Relaxed structures: Im-3m Nb(100) on Pm-3m Sr3BiN(100)

10 cells of Nb(100) on 4 of Sr3BiN(100), with [013] along [001]; the film is strained by +0.0% and +0.0% in the plane and +0.1% along its normal. The learned potential PET-MAD placed the film on the substrate, for up to three pairs of terminations. DFT then relaxed up to 6 Å on each side of the interface, with the rest of the substrate held and the rest of the film rigid, and the same atoms of each slab alone.

The interface (Bi20N20Nb70Sr60), relaxed in r2SCAN+rVV10:
170
Lattice="0 10.4183 0 -10.4183 0 0 0 0 51.2" pbc="T T F"
Sr -3.163 0.001 6.617
Sr -3.163 5.21 6.617
N -2.515 2.593 6.706
Sr -0.294 2.605 6.736
N -2.515 7.802 6.706
Sr -0.294 7.814 6.736
Sr -2.956 2.603 9.142
Bi -10.411 5.207 9.062
Sr -2.956 7.812 9.142
Bi -10.411 10.416 9.062
Sr -7.599 2.603 9.227
Sr -7.599 7.812 9.227
Bi -5.247 5.207 9.387
Bi -5.247 10.416 9.387
Sr -0.031 2.604 11.648
Sr -0.031 7.813 11.648
Sr -2.582 0 11.746
N -7.813 2.603 11.682
Sr -2.582 5.209 11.746
N -7.813 7.812 11.682
Sr -7.842 0 11.755
N -2.599 2.602 11.816
Sr -7.842 5.209 11.755
N -2.599 7.811 11.816
Sr -5.191 2.604 11.877
Sr -5.191 7.813 11.877
Bi -5.209 0 14.365
Bi 0 0 14.365
Sr -7.814 2.605 14.365
Sr -2.605 2.605 14.365
Bi -5.209 5.209 14.365
Bi 0 5.209 14.365
Sr -7.814 7.814 14.365
Sr -2.605 7.814 14.365
Sr -7.814 0 16.969
Sr -2.605 0 16.969
N -7.814 2.605 16.969
Sr -5.209 2.605 16.969
N -2.605 2.605 16.969
Sr 0 2.605 16.969
Sr -7.814 5.209 16.969
Sr -2.605 5.209 16.969
N -7.814 7.814 16.969
Sr -5.209 7.814 16.969
N -2.605 7.814 16.969
Sr 0 7.814 16.969
Bi -5.209 0 19.574
Bi 0 0 19.574
Sr -7.814 2.605 19.574
Sr -2.605 2.605 19.574
Bi -5.209 5.209 19.574
Bi 0 5.209 19.574
Sr -7.814 7.814 19.574
Sr -2.605 7.814 19.574
Sr -7.814 0 22.179
Sr -2.605 0 22.179
N -7.814 2.605 22.179
Sr -5.209 2.605 22.179
N -2.605 2.605 22.179
Sr 0 2.605 22.179
Sr -7.814 5.209 22.179
Sr -2.605 5.209 22.179
N -7.814 7.814 22.179
Sr -5.209 7.814 22.179
N -2.605 7.814 22.179
Sr 0 7.814 22.179
Bi -5.209 0 24.783
Bi 0 0 24.783
Sr -7.814 2.605 24.783
Sr -2.605 2.605 24.783
Bi -5.209 5.209 24.783
Bi 0 5.209 24.783
Sr -7.814 7.814 24.783
Sr -2.605 7.814 24.783
Sr -10.412 2.606 27.253
Sr -7.766 5.219 27.329
Sr -0.009 7.823 27.269
Sr -7.774 0.005 27.362
Sr -2.63 0.003 27.445
N -7.797 2.612 27.417
Sr -2.638 5.212 27.42
N -7.807 7.823 27.421
Sr -5.173 2.621 27.526
N -2.576 2.604 27.507
Sr -5.19 7.828 27.519
N -2.597 7.82 27.518
Bi -10.395 5.218 29.603
Bi -10.4 10.404 29.655
Sr -7.963 2.636 29.844
Sr -8.005 7.784 29.856
Sr -2.235 2.614 30.019
Bi -5.281 5.275 29.984
Sr -2.347 7.771 30.033
Bi -5.32 0.075 30.087
Sr -5.041 2.845 32.438
Sr -9.018 0.24 32.633
Sr -9.105 5.12 32.618
Sr -5.453 8.003 32.552
N -8.486 2.605 33.352
N -7.718 7.163 33.418
Nb -9.98 2.433 34.697
Nb -7.059 2.797 34.729
Nb -8.355 8.529 34.724
Nb -6.983 5.941 34.839
Nb -2.382 0.705 34.928
Nb -3.056 3.624 34.945
Nb -0.705 5.004 35.023
Nb -4.111 6.466 35.029
Nb -1.272 8.054 35.017
Nb -5.702 10.298 35.018
Nb -0.224 10.09 36.337
Nb -7.722 0.726 36.412
Nb -4.514 1.725 36.435
Nb -3.415 9.038 36.43
Nb -8.669 3.92 36.504
Nb -9.585 6.915 36.492
Nb -6.412 7.935 36.505
Nb -5.37 4.711 36.602
Nb -1.373 2.747 36.671
Nb -2.324 5.936 36.71
Nb -2.39 0.643 38.139
Nb -9.653 1.715 38.132
Nb -8.606 9.044 38.107
Nb -5.481 10.072 38.115
Nb -6.559 2.759 38.17
Nb -3.419 3.781 38.227
Nb -0.228 4.881 38.25
Nb -7.523 5.918 38.172
Nb -4.422 6.978 38.202
Nb -1.265 8.079 38.192
Nb -7.554 0.706 39.803
Nb -4.429 1.748 39.803
Nb -1.304 2.79 39.803
Nb -8.596 3.831 39.803
Nb -5.471 4.873 39.803
Nb -2.345 5.915 39.803
Nb -9.638 6.957 39.803
Nb -6.513 7.999 39.803
Nb -3.387 9.04 39.803
Nb -0.262 10.082 39.803
Nb -2.344 0.707 41.467
Nb -9.637 1.749 41.467
Nb -6.511 2.791 41.467
Nb -3.386 3.832 41.467
Nb -0.261 4.874 41.467
Nb -7.553 5.916 41.467
Nb -4.428 6.958 41.467
Nb -1.302 8 41.467
Nb -8.595 9.041 41.467
Nb -5.47 10.083 41.467
Nb -7.555 0.704 43.128
Nb -4.429 1.746 43.128
Nb -1.304 2.788 43.128
Nb -8.597 3.83 43.128
Nb -5.471 4.872 43.128
Nb -2.346 5.913 43.128
Nb -9.639 6.955 43.128
Nb -6.513 7.997 43.128
Nb -3.388 9.039 43.128
Nb -0.262 10.081 43.128
Nb -2.348 0.701 44.593
Nb -9.64 1.743 44.593
Nb -6.515 2.784 44.593
Nb -3.389 3.826 44.593
Nb -0.264 4.868 44.593
Nb -7.557 5.91 44.593
Nb -4.431 6.952 44.593
Nb -1.306 7.994 44.593
Nb -8.599 9.035 44.593
Nb -5.473 10.077 44.593

The strained slab of Im-3m Nb(100) alone (Nb70), relaxed in r2SCAN+rVV10:
70
Lattice="0 10.4183 0 -10.4183 0 0 0 0 23.04" pbc="T T F"
Nb -2.287 0.731 6.754
Nb -9.579 1.775 6.754
Nb -6.455 2.816 6.753
Nb -3.327 3.859 6.754
Nb -0.204 4.897 6.754
Nb -7.494 5.942 6.755
Nb -4.373 6.983 6.754
Nb -1.244 8.026 6.754
Nb -8.539 9.066 6.754
Nb -5.411 10.108 6.753
Nb -7.494 0.738 8.201
Nb -4.369 1.78 8.201
Nb -1.244 2.822 8.202
Nb -8.536 3.863 8.201
Nb -5.411 4.906 8.202
Nb -2.285 5.947 8.201
Nb -9.578 6.989 8.201
Nb -6.453 8.031 8.202
Nb -3.327 9.073 8.201
Nb -0.202 10.115 8.202
Nb -2.285 0.742 9.858
Nb -9.576 1.784 9.857
Nb -6.451 2.825 9.857
Nb -3.325 3.868 9.857
Nb -0.2 4.909 9.857
Nb -7.493 5.951 9.857
Nb -4.368 6.993 9.857
Nb -1.241 8.035 9.858
Nb -8.535 9.078 9.857
Nb -5.408 10.119 9.857
Nb -7.491 0.745 11.518
Nb -4.366 1.787 11.518
Nb -1.24 2.829 11.518
Nb -8.533 3.87 11.518
Nb -5.408 4.912 11.518
Nb -2.282 5.954 11.518
Nb -9.575 6.996 11.518
Nb -6.449 8.038 11.518
Nb -3.324 9.079 11.518
Nb -0.198 10.121 11.518
Nb -2.281 0.746 13.182
Nb -9.574 1.788 13.182
Nb -6.448 2.829 13.182
Nb -3.323 3.871 13.182
Nb -0.197 4.913 13.182
Nb -7.49 5.955 13.182
Nb -4.365 6.997 13.182
Nb -1.239 8.039 13.182
Nb -8.532 9.08 13.182
Nb -5.406 10.122 13.182
Nb -7.492 0.743 14.842
Nb -4.366 1.785 14.842
Nb -1.241 2.827 14.842
Nb -8.534 3.869 14.842
Nb -5.408 4.91 14.842
Nb -2.283 5.952 14.842
Nb -9.575 6.994 14.842
Nb -6.45 8.036 14.842
Nb -3.325 9.078 14.842
Nb -0.199 10.12 14.842
Nb -2.284 0.74 16.308
Nb -9.577 1.781 16.308
Nb -6.452 2.823 16.308
Nb -3.326 3.865 16.308
Nb -0.201 4.907 16.308
Nb -7.494 5.949 16.308
Nb -4.368 6.99 16.308
Nb -1.243 8.032 16.308
Nb -8.535 9.074 16.308
Nb -5.41 10.116 16.308
